Relaxed structures from a DFT study of interstitial C at the coincidence interface of Si-terminated CoSi2(111) with Si-terminated 3C-SiC(111)

They can include metastable forms and reference structures, such as a clean host or a free molecule. Learned potentials proposed many of the starting structures, and made any amorphous part.

A slab (C53Co36Si124, net moment 1.1 μB), relaxed in r2SCAN with the first 53 atoms held:
213
Lattice="11.2757 0 0 -5.6379 9.765 0 0 0 33.52" pbc="T T F"
Si 0.004 0 13.895
Si 6.061 1.487 14.012
Si 0.769 2.977 14.017
Si 3.901 3.776 14.012
Si 6.963 4.503 14.012
Si -1.332 5.278 14.03
Si 1.738 5.97 14.03
Si -3.438 7.615 14.017
Si -0.395 8.283 14.03
Si 2.681 8.939 14.017
Si 2.999 0.852 14.07
Si 9.044 2.168 14.07
Si 4.882 6.745 14.07
C 9.593 0.386 14.632
C 1.181 1.268 14.632
C -0.994 3.494 14.591
C 2.13 4.197 14.561
C -3.062 5.826 14.561
C 3.115 7.154 14.591
C 6.151 8.112 14.632
C -2.11 8.883 14.591
C 0.944 9.508 14.561
C 4.352 2.074 14.696
C 7.309 2.729 14.696
C 5.264 4.963 14.696
C 0.004 6.51 14.671
Si 5.642 3.255 16.244
Si 0.004 0 16.348
Si -1.45 3.329 16.417
Si 2.08 3.745 16.365
Si -3.429 6.095 16.365
Si 3.485 6.842 16.417
Si -2.024 9.36 16.417
Si 1.361 9.69 16.365
Si 0.004 6.51 16.596
Co 0.56 2.131 16.913
Co 3.724 2.077 16.869
Co 7.621 2.183 16.869
Co 5.58 5.505 16.869
Co -4.067 8.218 16.913
Co 3.518 9.182 16.913
Co -1.726 5.23 17.536
Co 1.977 5.653 17.536
Co -0.24 8.648 17.536
Si 2.005 0.775 17.835
Si 9.608 1.346 17.835
Si 5.312 7.645 17.835
Si 5.624 1.184 17.851
Si 0.259 4.25 17.872
Si 3.857 4.306 17.851
Si 7.444 4.276 17.851
Si -2.081 7.419 17.872
Si 1.834 7.861 17.872
C -1.732 7.006 5.352
Si 6.058 1.49 6.474
Si 9.105 2.263 6.456
Si 0.873 3.033 6.467
Si 3.913 3.758 6.504
Si -1.343 5.453 6.487
Si 4.799 6.751 6.467
Si -3.267 7.451 6.492
Si -0.576 8.122 6.486
Si 2.589 8.997 6.457
Si -5.622 9.76 6.458
Si 3.041 0.732 6.584
Si 6.968 4.519 6.597
Si 1.718 6.018 6.584
C 9.539 0.493 7.048
C -0.884 3.58 6.971
C 6.158 7.99 6.979
C 0.811 9.458 6.983
C 1.29 1.267 7.071
C 4.337 2.004 7.1
C 7.373 2.737 7.085
C 2.179 4.262 7.098
C 5.215 5.008 7.101
C 3.058 7.26 7.071
C -3.051 5.728 7.243
C 0.044 6.5 7.231
C -2.173 8.803 7.23
Si -0.874 3.533 8.942
Si 6.114 8.006 8.946
Si 9.539 0.493 8.952
Si 1.295 1.262 8.982
Si 4.338 2.003 9.009
Si 7.377 2.743 8.995
Si 2.171 4.264 9.008
Si 5.215 5.014 9.01
Si 3.047 7.261 8.982
Si 0.846 9.489 8.954
Si -3.03 5.748 9.08
Si 0.015 6.508 9.068
Si -2.164 8.775 9.066
C 4.777 0.256 9.637
C 7.796 0.975 9.576
C -0.452 1.77 9.556
C 2.598 2.512 9.612
C 5.644 3.255 9.611
C 8.683 3.985 9.633
C 0.433 4.748 9.623
C 3.478 5.518 9.618
C 6.513 6.267 9.632
C 1.317 7.765 9.619
C 4.365 8.503 9.556
C -3.903 9.28 9.607
C -1.724 7.014 9.664
Si 4.766 0.259 11.532
Si 7.799 0.964 11.495
Si -0.459 1.76 11.467
Si 2.584 2.524 11.513
Si 5.644 3.256 11.505
Si 8.686 3.978 11.53
Si 0.424 4.75 11.515
Si 3.485 5.524 11.523
Si 6.532 6.275 11.523
Si -1.721 7.02 11.537
Si 1.316 7.758 11.511
Si 4.36 8.495 11.468
Si -3.897 9.288 11.492
C -0.002 0.008 12.034
C 3.02 0.793 12.144
C 6.065 1.502 12.123
C 9.082 2.207 12.138
C 0.829 3.001 12.113
C 3.913 3.772 12.12
C 6.954 4.496 12.122
C -1.302 5.26 12.139
C 1.733 6.001 12.129
C 4.817 6.762 12.146
C -3.448 7.551 12.123
C -0.414 8.267 12.14
C 2.633 8.979 12.106
Si 0.162 2.144 19.316
Si 3.758 2.14 19.304
Si 7.552 2.185 19.304
Si 5.616 5.448 19.304
Si -3.858 8.56 19.316
Si 3.707 8.833 19.316
Si 1.871 5.369 19.683
Si -1.925 5.471 19.683
Si 0.062 8.71 19.683
Co 1.944 0.964 20.085
Co 5.684 1.143 20.128
Co 9.478 1.203 20.085
Co -0.041 4.301 20.149
Co 3.784 4.283 20.125
Co 7.457 4.355 20.127
Co 5.504 7.608 20.085
Co 1.94 7.585 20.152
Co -1.891 7.66 20.151
Si 0.004 0.004 20.915
Si 7.594 0.067 20.938
Si 1.899 3.164 20.936
Si 7.43 6.548 20.937
Si 3.814 0.049 20.997
Si 5.641 3.262 20.97
Si 9.338 3.282 20.996
Si 3.772 6.45 20.994
Si 0.003 6.515 21.005
Si 1.895 1.063 22.445
Si 9.423 1.11 22.445
Si 5.618 7.606 22.445
Si 5.657 1.101 22.478
Si 0 4.335 22.485
Si 3.769 4.33 22.476
Si 7.51 4.35 22.478
Si -1.877 7.611 22.486
Si 1.897 7.599 22.486
Co 0.008 0.004 23.216
Co 7.544 0.009 23.214
Co 1.88 3.241 23.212
Co -3.764 6.531 23.213
Co 3.783 0.01 23.257
Co -1.885 3.271 23.256
Co 5.645 3.261 23.253
Co 0.006 6.515 23.252
Co 3.762 6.498 23.255
Si -0.001 2.175 24.03
Si 3.76 2.175 24.04
Si 7.528 2.172 24.04
Si 5.646 5.436 24.039
Si -3.747 8.693 24.032
Si 3.77 8.677 24.03
Si -1.88 5.444 24.054
Si 1.876 5.417 24.052
Si 0.022 8.684 24.054
Si 0.007 0.005 25.533
Si 7.528 0.006 25.531
Si 1.884 3.257 25.529
Si -3.753 6.519 25.531
Si 0.007 6.515 25.548
Si 3.771 0.002 25.554
Si -1.873 3.266 25.554
Si 5.644 3.26 25.562
Si 3.76 6.513 25.552
Co 0.009 2.173 26.315
Co 3.763 2.179 26.323
Co 7.522 2.172 26.324
Co -1.881 5.439 26.343
Co 1.884 5.419 26.341
Co 5.649 5.431 26.323
Co -3.755 8.685 26.317
Co 0.019 8.688 26.343
Co 3.767 8.689 26.316
Si 1.888 1.088 26.974
Si 5.643 1.091 26.991
Si 9.405 1.092 26.975
Si -0.002 4.343 26.996
Si 3.768 4.347 26.989
Si 7.525 4.343 26.99
Si -1.869 7.61 26.997
Si 1.894 7.593 26.996
Si 5.643 7.601 26.975

A slab (C53Co36Si124, net moment 1 μB), relaxed in r2SCAN with the first 53 atoms held:
213
Lattice="11.2757 0 0 -5.6379 9.765 0 0 0 33.52" pbc="T T F"
Si 0.004 0 13.895
Si 6.061 1.487 14.012
Si 0.769 2.977 14.017
Si 3.901 3.776 14.012
Si 6.963 4.503 14.012
Si -1.332 5.278 14.03
Si 1.738 5.97 14.03
Si -3.438 7.615 14.017
Si -0.395 8.283 14.03
Si 2.681 8.939 14.017
Si 2.999 0.852 14.07
Si 9.044 2.168 14.07
Si 4.882 6.745 14.07
C 9.593 0.386 14.632
C 1.181 1.268 14.632
C -0.994 3.494 14.591
C 2.13 4.197 14.561
C -3.062 5.826 14.561
C 3.115 7.154 14.591
C 6.151 8.112 14.632
C -2.11 8.883 14.591
C 0.944 9.508 14.561
C 4.352 2.074 14.696
C 7.309 2.729 14.696
C 5.264 4.963 14.696
C 0.004 6.51 14.671
Si 5.642 3.255 16.244
Si 0.004 0 16.348
Si -1.45 3.329 16.417
Si 2.08 3.745 16.365
Si -3.429 6.095 16.365
Si 3.485 6.842 16.417
Si -2.024 9.36 16.417
Si 1.361 9.69 16.365
Si 0.004 6.51 16.596
Co 0.56 2.131 16.913
Co 3.724 2.077 16.869
Co 7.621 2.183 16.869
Co 5.58 5.505 16.869
Co -4.067 8.218 16.913
Co 3.518 9.182 16.913
Co -1.726 5.23 17.536
Co 1.977 5.653 17.536
Co -0.24 8.648 17.536
Si 2.005 0.775 17.835
Si 9.608 1.346 17.835
Si 5.312 7.645 17.835
Si 5.624 1.184 17.851
Si 0.259 4.25 17.872
Si 3.857 4.306 17.851
Si 7.444 4.276 17.851
Si -2.081 7.419 17.872
Si 1.834 7.861 17.872
Si 3.037 0.752 6.504
Si 6.074 1.502 6.512
Si 9.109 2.252 6.503
Si 0.878 3.01 6.504
Si 3.914 3.759 6.513
Si 6.946 4.509 6.514
Si -1.298 5.26 6.5
Si 1.74 6.007 6.501
Si 4.777 6.758 6.506
Si -3.462 7.508 6.505
Si -0.428 8.264 6.5
Si 2.599 9.009 6.505
Si -5.638 9.764 6.504
C 9.538 0.496 7.091
C 1.301 1.254 7.091
C 4.338 2.002 7.103
C 7.377 2.754 7.103
C -0.861 3.506 7.087
C 2.179 4.259 7.102
C 5.214 5.01 7.108
C -3.026 5.757 7.104
C 0.007 6.51 7.09
C 3.041 7.257 7.092
C 6.081 8.011 7.093
C -2.161 8.764 7.091
C 0.868 9.514 7.103
Si 9.539 0.494 8.994
Si 1.3 1.259 8.994
Si 4.335 2.005 9.007
Si 7.377 2.75 9.007
Si -0.864 3.506 8.991
Si 2.174 4.264 9.006
Si 5.214 5.011 9.01
Si -3.023 5.756 9.007
Si 0.005 6.51 8.994
Si 3.04 7.258 8.994
Si 6.084 8.012 8.995
Si -2.161 8.765 8.994
Si 0.865 9.51 9.006
C 4.766 0.251 9.623
C 7.804 0.992 9.617
C -0.443 1.754 9.595
C 2.599 2.514 9.616
C 5.641 3.255 9.615
C 8.682 3.998 9.622
C 0.434 4.76 9.608
C 3.479 5.516 9.624
C 6.522 6.261 9.618
C -1.725 7.013 9.61
C 1.305 7.757 9.61
C 4.345 8.502 9.596
C -3.891 9.274 9.596
Si 4.756 0.255 11.525
Si 7.802 0.972 11.515
Si -0.453 1.753 11.487
Si 2.584 2.526 11.515
Si 5.642 3.255 11.508
Si 8.683 3.988 11.525
Si 0.426 4.761 11.507
Si 3.487 5.523 11.525
Si 6.54 6.268 11.516
Si -1.722 7.02 11.508
Si 1.308 7.75 11.508
Si 4.352 8.493 11.488
Si -3.887 9.284 11.487
C 0.004 0 12.04
C 3.019 0.794 12.146
C 6.059 1.5 12.123
C 9.085 2.214 12.145
C 0.829 3.007 12.113
C 3.913 3.772 12.123
C 6.954 4.494 12.123
C -1.302 5.266 12.13
C 1.734 6.001 12.13
C 4.822 6.758 12.146
C -3.442 7.547 12.114
C -0.421 8.264 12.131
C 2.625 8.976 12.113
Si 0.17 2.131 19.308
Si 3.751 2.13 19.296
Si 7.551 2.182 19.306
Si 5.615 5.443 19.308
Si -3.864 8.549 19.311
Si 3.709 8.831 19.314
Si 1.87 5.348 19.683
Si -1.926 5.457 19.687
Si 0.054 8.696 19.685
Co 1.943 0.95 20.083
Co 5.677 1.13 20.124
Co 9.479 1.2 20.084
Co 3.782 4.269 20.126
Co 7.454 4.349 20.138
Co 1.938 7.57 20.138
Co 5.501 7.602 20.088
Co -0.038 4.282 20.157
Co -1.896 7.649 20.158
Si 7.594 0.059 20.925
Si -5.637 9.762 20.938
Si 3.808 0.038 21.015
Si 1.902 3.147 20.954
Si 5.641 3.251 20.974
Si 9.335 3.276 21.012
Si 3.77 6.437 20.995
Si 0.001 6.499 21.002
Si 7.427 6.543 20.953
Si 1.887 1.041 22.428
Si 9.419 1.109 22.438
Si 5.603 7.607 22.443
Si 5.65 1.102 22.473
Si 0.012 4.314 22.494
Si 3.768 4.308 22.476
Si 7.518 4.363 22.495
Si -1.873 7.61 22.491
Si 1.893 7.585 22.468
Co 7.536 0.004 23.192
Co 1.89 3.2 23.242
Co 0.013 6.495 23.243
Co -3.768 6.557 23.241
Co 3.772 0.011 23.28
Co 11.27 0.007 23.253
Co -1.874 3.266 23.279
Co 5.653 3.261 23.255
Co 3.747 6.472 23.25
Si 7.533 2.161 24.039
Si 5.644 5.442 24.046
Si 3.724 8.64 23.998
Si 0.032 8.662 24.035
Si -0.002 2.171 24.063
Si 3.786 2.169 24.083
Si 1.873 5.382 24.065
Si -1.883 5.452 24.058
Si -3.753 8.709 24.064
Si 3.836 0.018 25.538
Si 1.937 3.212 25.549
Si 5.705 3.298 25.547
Si 0.02 6.497 25.534
Si 3.737 6.49 25.542
Si 5.533 9.689 25.497
Si 1.889 9.759 25.498
Si -1.858 3.272 25.57
Si -3.752 6.607 25.57
Co 7.544 2.185 26.33
Co -1.896 5.47 26.34
Co 5.679 5.457 26.332
Co 0.034 8.662 26.325
Co 3.722 8.656 26.297
Co 0.008 2.131 26.403
Co 3.905 2.225 26.385
Co 1.877 5.35 26.367
Co -3.784 8.83 26.432
C 1.025 0.727 26.796
Si 5.749 1.033 26.988
Si 9.327 1.04 27.004
Si -0.053 4.353 26.973
Si 3.816 4.395 26.98
Si 7.547 4.358 27.004
Si 1.881 7.543 27.003
Si -1.862 7.63 26.985
Si 5.586 7.582 26.987
Si 2.644 0.9 27.586

A slab (C53Co36Si124, net moment 1 μB), relaxed in r2SCAN with the first 53 atoms held:
213
Lattice="11.2757 0 0 -5.6379 9.765 0 0 0 33.52" pbc="T T F"
Si 0.004 0 13.895
Si 6.061 1.487 14.012
Si 0.769 2.977 14.017
Si 3.901 3.776 14.012
Si 6.963 4.503 14.012
Si -1.332 5.278 14.03
Si 1.738 5.97 14.03
Si -3.438 7.615 14.017
Si -0.395 8.283 14.03
Si 2.681 8.939 14.017
Si 2.999 0.852 14.07
Si 9.044 2.168 14.07
Si 4.882 6.745 14.07
C 9.593 0.386 14.632
C 1.181 1.268 14.632
C -0.994 3.494 14.591
C 2.13 4.197 14.561
C -3.062 5.826 14.561
C 3.115 7.154 14.591
C 6.151 8.112 14.632
C -2.11 8.883 14.591
C 0.944 9.508 14.561
C 4.352 2.074 14.696
C 7.309 2.729 14.696
C 5.264 4.963 14.696
C 0.004 6.51 14.671
Si 5.642 3.255 16.244
Si 0.004 0 16.348
Si -1.45 3.329 16.417
Si 2.08 3.745 16.365
Si -3.429 6.095 16.365
Si 3.485 6.842 16.417
Si -2.024 9.36 16.417
Si 1.361 9.69 16.365
Si 0.004 6.51 16.596
Co 0.56 2.131 16.913
Co 3.724 2.077 16.869
Co 7.621 2.183 16.869
Co 5.58 5.505 16.869
Co -4.067 8.218 16.913
Co 3.518 9.182 16.913
Co -1.726 5.23 17.536
Co 1.977 5.653 17.536
Co -0.24 8.648 17.536
Si 2.005 0.775 17.835
Si 9.608 1.346 17.835
Si 5.312 7.645 17.835
Si 5.624 1.184 17.851
Si 0.259 4.25 17.872
Si 3.857 4.306 17.851
Si 7.444 4.276 17.851
Si -2.081 7.419 17.872
Si 1.834 7.861 17.872
Si 0 -0.001 6.504
Si 3.037 0.752 6.504
Si 6.074 1.502 6.512
Si 9.109 2.252 6.503
Si 0.878 3.01 6.503
Si 3.914 3.759 6.513
Si 6.946 4.509 6.514
Si -1.298 5.26 6.5
Si 1.74 6.007 6.501
Si 4.777 6.758 6.506
Si -3.462 7.508 6.505
Si -0.429 8.264 6.5
Si 2.599 9.009 6.505
C 9.538 0.496 7.092
C 1.301 1.254 7.091
C 4.338 2.002 7.103
C 7.377 2.755 7.103
C -0.861 3.506 7.087
C 2.179 4.26 7.102
C 5.214 5.01 7.108
C -3.026 5.757 7.104
C 0.006 6.51 7.09
C 3.041 7.257 7.092
C 6.081 8.011 7.093
C -2.161 8.764 7.091
C 0.868 9.514 7.103
Si 9.538 0.494 8.994
Si 1.3 1.259 8.994
Si 4.335 2.005 9.007
Si 7.377 2.75 9.007
Si -0.864 3.506 8.991
Si 2.174 4.265 9.006
Si 5.214 5.011 9.01
Si -3.023 5.756 9.007
Si 0.005 6.51 8.994
Si 3.04 7.258 8.994
Si 6.084 8.012 8.995
Si -2.161 8.765 8.994
Si 0.865 9.511 9.006
C 4.766 0.251 9.623
C 7.804 0.992 9.617
C -0.443 1.754 9.595
C 2.599 2.514 9.616
C 5.641 3.255 9.615
C 8.682 3.998 9.622
C 0.434 4.76 9.608
C 3.479 5.516 9.624
C 6.522 6.261 9.618
C -1.725 7.013 9.61
C 1.305 7.757 9.61
C 4.345 8.502 9.597
C -3.891 9.274 9.596
Si 4.756 0.255 11.525
Si 7.801 0.972 11.515
Si -0.453 1.754 11.487
Si 2.584 2.526 11.515
Si 5.642 3.255 11.508
Si 8.683 3.988 11.525
Si 0.425 4.761 11.507
Si 3.487 5.523 11.525
Si 6.54 6.268 11.516
Si -1.722 7.02 11.508
Si 1.308 7.75 11.508
Si 4.352 8.493 11.488
Si -3.887 9.284 11.487
C 0.004 0 12.04
C 3.018 0.794 12.146
C 6.059 1.5 12.123
C 9.085 2.214 12.146
C 0.829 3.007 12.113
C 3.913 3.772 12.123
C 6.954 4.494 12.123
C -1.302 5.266 12.13
C 1.734 6.001 12.13
C 4.822 6.758 12.146
C -3.442 7.547 12.114
C -0.42 8.263 12.131
C 2.625 8.977 12.113
Si 0.164 2.14 19.312
Si 3.757 2.138 19.3
Si 7.551 2.182 19.3
Si 5.615 5.444 19.302
Si -3.863 8.557 19.316
Si 3.707 8.841 19.314
Si 1.87 5.36 19.683
Si -1.928 5.466 19.685
Si 0.063 8.701 19.683
Co 1.944 0.961 20.083
Co 5.682 1.134 20.124
Co 9.477 1.213 20.093
Co 3.784 4.276 20.127
Co 7.459 4.347 20.129
Co 5.495 7.605 20.084
Co -0.049 4.294 20.154
Co 1.945 7.578 20.151
Co -1.894 7.652 20.152
Si 0.001 0.003 20.911
Si 7.596 0.065 20.936
Si 1.898 3.158 20.936
Si 7.42 6.544 20.927
Si 3.812 0.043 20.996
Si 5.641 3.252 20.974
Si 9.334 3.282 21.026
Si 3.771 6.44 21.011
Si 0.006 6.513 20.998
Si 1.89 1.054 22.436
Si 5.59 7.602 22.44
Si 5.657 1.093 22.468
Si 9.418 1.127 22.456
Si 0.007 4.335 22.485
Si 3.769 4.315 22.474
Si 7.491 4.353 22.472
Si -1.883 7.612 22.481
Si 1.917 7.592 22.484
Co 7.549 0.004 23.206
Co 11.273 0.002 23.207
Co 1.878 3.233 23.213
Co 0.029 6.517 23.243
Co 7.478 6.535 23.197
Co 3.782 0.006 23.257
Co -1.892 3.303 23.312
Co 5.647 3.252 23.258
Co 3.76 6.465 23.285
Si 0.002 2.165 24.016
Si 3.762 2.173 24.041
Si 7.519 2.159 24.038
Si -1.889 5.478 23.973
Si -3.76 8.701 24.026
Si 3.77 8.656 24.029
Si 1.874 5.396 24.079
Si 5.645 5.412 24.074
Si 0.033 8.693 24.051
Si 3.77 0.032 25.536
Si 1.894 3.22 25.515
Si 5.633 3.225 25.547
Si 0.049 6.562 25.52
Si 7.469 6.57 25.489
Si 1.909 9.748 25.518
Si 5.623 9.748 25.52
Si 9.396 3.203 25.604
Si 3.762 6.432 25.591
Co -1.889 5.711 26.235
Co 0.012 2.146 26.293
Co 7.513 2.138 26.317
Co 3.761 2.183 26.337
Co 3.766 8.614 26.312
Co -3.785 8.7 26.329
Co 1.806 5.366 26.406
Co 5.73 5.378 26.395
Co 0.05 8.702 26.362
Si 9.405 0.997 26.955
Si 1.895 1.086 26.979
Si 5.628 1.087 27.003
Si 3.769 4.339 27.022
Si 1.895 7.576 27.007
Si 5.643 7.585 26.992
Si -1.868 7.798 26.995
Si -0.038 4.239 27.202
Si 7.551 4.229 27.217
C -1.881 4.422 27.451

A slab (C53Co36Si124, net moment 1.8 μB), relaxed in r2SCAN with the first 53 atoms held:
213
Lattice="11.2757 0 0 -5.6379 9.765 0 0 0 33.52" pbc="T T F"
Si 0.004 0 13.895
Si 6.061 1.487 14.012
Si 0.769 2.977 14.017
Si 3.901 3.776 14.012
Si 6.963 4.503 14.012
Si -1.332 5.278 14.03
Si 1.738 5.97 14.03
Si -3.438 7.615 14.017
Si -0.395 8.283 14.03
Si 2.681 8.939 14.017
Si 2.999 0.852 14.07
Si 9.044 2.168 14.07
Si 4.882 6.745 14.07
C 9.593 0.386 14.632
C 1.181 1.268 14.632
C -0.994 3.494 14.591
C 2.13 4.197 14.561
C -3.062 5.826 14.561
C 3.115 7.154 14.591
C 6.151 8.112 14.632
C -2.11 8.883 14.591
C 0.944 9.508 14.561
C 4.352 2.074 14.696
C 7.309 2.729 14.696
C 5.264 4.963 14.696
C 0.004 6.51 14.671
Si 5.642 3.255 16.244
Si 0.004 0 16.348
Si -1.45 3.329 16.417
Si 2.08 3.745 16.365
Si -3.429 6.095 16.365
Si 3.485 6.842 16.417
Si -2.024 9.36 16.417
Si 1.361 9.69 16.365
Si 0.004 6.51 16.596
Co 0.56 2.131 16.913
Co 3.724 2.077 16.869
Co 7.621 2.183 16.869
Co 5.58 5.505 16.869
Co -4.067 8.218 16.913
Co 3.518 9.182 16.913
Co -1.726 5.23 17.536
Co 1.977 5.653 17.536
Co -0.24 8.648 17.536
Si 2.005 0.775 17.835
Si 9.608 1.346 17.835
Si 5.312 7.645 17.835
Si 5.624 1.184 17.851
Si 0.259 4.25 17.872
Si 3.857 4.306 17.851
Si 7.444 4.276 17.851
Si -2.081 7.419 17.872
Si 1.834 7.861 17.872
Si 3.037 0.752 6.504
Si 6.074 1.502 6.512
Si 9.109 2.252 6.503
Si 0.878 3.01 6.503
Si 3.914 3.759 6.513
Si 6.946 4.509 6.514
Si -1.298 5.26 6.5
Si 1.74 6.007 6.501
Si 4.777 6.758 6.506
Si -3.462 7.508 6.505
Si -0.429 8.263 6.5
Si 2.599 9.009 6.505
Si -5.638 9.764 6.504
C 9.538 0.496 7.092
C 1.301 1.254 7.091
C 4.338 2.002 7.103
C 7.377 2.754 7.103
C -0.861 3.506 7.087
C 2.179 4.259 7.102
C 5.214 5.01 7.108
C -3.026 5.757 7.104
C 0.006 6.51 7.09
C 3.041 7.257 7.092
C 6.081 8.011 7.093
C -2.161 8.764 7.091
C 0.868 9.514 7.103
Si 9.538 0.494 8.994
Si 1.3 1.259 8.994
Si 4.335 2.005 9.007
Si 7.377 2.75 9.007
Si -0.864 3.506 8.991
Si 2.174 4.264 9.006
Si 5.214 5.011 9.01
Si -3.023 5.756 9.007
Si 0.005 6.51 8.994
Si 3.04 7.258 8.994
Si 6.084 8.012 8.995
Si -2.161 8.765 8.994
Si 0.865 9.51 9.006
C 4.766 0.251 9.623
C 7.804 0.992 9.617
C -0.443 1.754 9.595
C 2.599 2.514 9.616
C 5.641 3.255 9.615
C 8.682 3.998 9.622
C 0.434 4.76 9.608
C 3.479 5.516 9.624
C 6.522 6.261 9.618
C -1.725 7.013 9.61
C 1.305 7.757 9.61
C 4.345 8.502 9.597
C -3.891 9.274 9.596
Si 4.756 0.255 11.525
Si 7.802 0.972 11.515
Si -0.453 1.753 11.487
Si 2.584 2.526 11.515
Si 5.642 3.255 11.508
Si 8.683 3.988 11.525
Si 0.425 4.761 11.507
Si 3.487 5.522 11.525
Si 6.54 6.268 11.516
Si -1.722 7.02 11.508
Si 1.308 7.75 11.508
Si 4.352 8.493 11.488
Si -3.887 9.284 11.487
C 0.004 0 12.04
C 3.019 0.794 12.146
C 6.059 1.499 12.123
C 9.085 2.214 12.145
C 0.829 3.007 12.113
C 3.912 3.772 12.123
C 6.954 4.494 12.123
C -1.302 5.266 12.13
C 1.734 6.001 12.131
C 4.822 6.758 12.146
C -3.442 7.547 12.114
C -0.421 8.263 12.131
C 2.625 8.976 12.113
Si 0.151 2.137 19.311
Si 3.741 2.14 19.296
Si 7.536 2.18 19.299
Si 5.603 5.45 19.298
Si -3.86 8.554 19.322
Si 3.695 8.823 19.321
Si 1.835 5.37 19.686
Si -1.961 5.462 19.684
Si 0.017 8.702 19.691
Co 1.931 0.961 20.084
Co 5.661 1.138 20.123
Co 9.462 1.198 20.084
Co -0.069 4.298 20.143
Co 3.751 4.295 20.107
Co 7.425 4.342 20.129
Co 1.903 7.581 20.147
Co 5.499 7.607 20.084
Co -1.911 7.635 20.197
Si 11.266 0.001 20.931
Si 7.57 0.065 20.928
Si 1.878 3.156 20.924
Si 3.791 0.036 21.012
Si 5.606 3.258 20.972
Si 9.309 3.278 20.992
Si -0.018 6.503 21.044
Si 3.755 6.465 20.977
Si 7.408 6.535 20.957
Si 1.864 1.038 22.433
Si 9.393 1.113 22.433
Si 3.739 4.331 22.439
Si 5.603 7.62 22.437
Si 5.624 1.107 22.462
Si -0.028 4.316 22.471
Si 7.471 4.351 22.465
Si -1.883 7.594 22.539
Si 1.881 7.606 22.473
Co 7.508 0.008 23.201
Co 11.248 0.01 23.242
Co 1.847 3.215 23.195
Co 9.36 3.281 23.247
Co 3.747 6.514 23.239
Co 7.48 6.525 23.244
Co 3.76 0.01 23.281
Co 5.596 3.27 23.255
Co 0.046 6.472 23.332
Si -0.062 2.174 24.03
Si 3.742 2.162 24.047
Si 7.501 2.173 24.019
Si 1.936 5.363 24.021
Si 5.626 5.433 24.049
Si 3.728 8.708 24.029
Si -1.92 5.439 24.062
Si -3.783 8.697 24.051
Si -0.003 8.694 24.055
Si 1.824 3.114 25.441
Si 7.483 0.038 25.497
Si 5.633 3.254 25.511
Si 9.341 3.269 25.522
Si 3.841 6.617 25.467
Si 11.197 0.04 25.562
Si 3.716 0.059 25.588
Si 7.437 6.517 25.572
Si -0.093 6.558 25.593
Co 7.491 2.177 26.301
Co -1.95 5.441 26.35
Co -3.816 8.709 26.335
Co -0.032 8.728 26.342
Co -0.03 2.263 26.35
Co 3.696 2.269 26.4
Co 2.781 4.89 26.382
Co 5.525 5.424 26.406
Co 3.656 8.656 26.353
C 1.255 5.775 26.857
Si 1.815 1.074 26.995
Si 5.612 1.127 26.987
Si 9.372 1.099 26.995
Si 7.465 4.333 26.991
Si -1.934 7.633 26.974
Si 5.612 7.652 26.998
Si -0.067 4.422 27.102
Si 1.777 7.59 27.101
Si 4.414 3.956 27.619
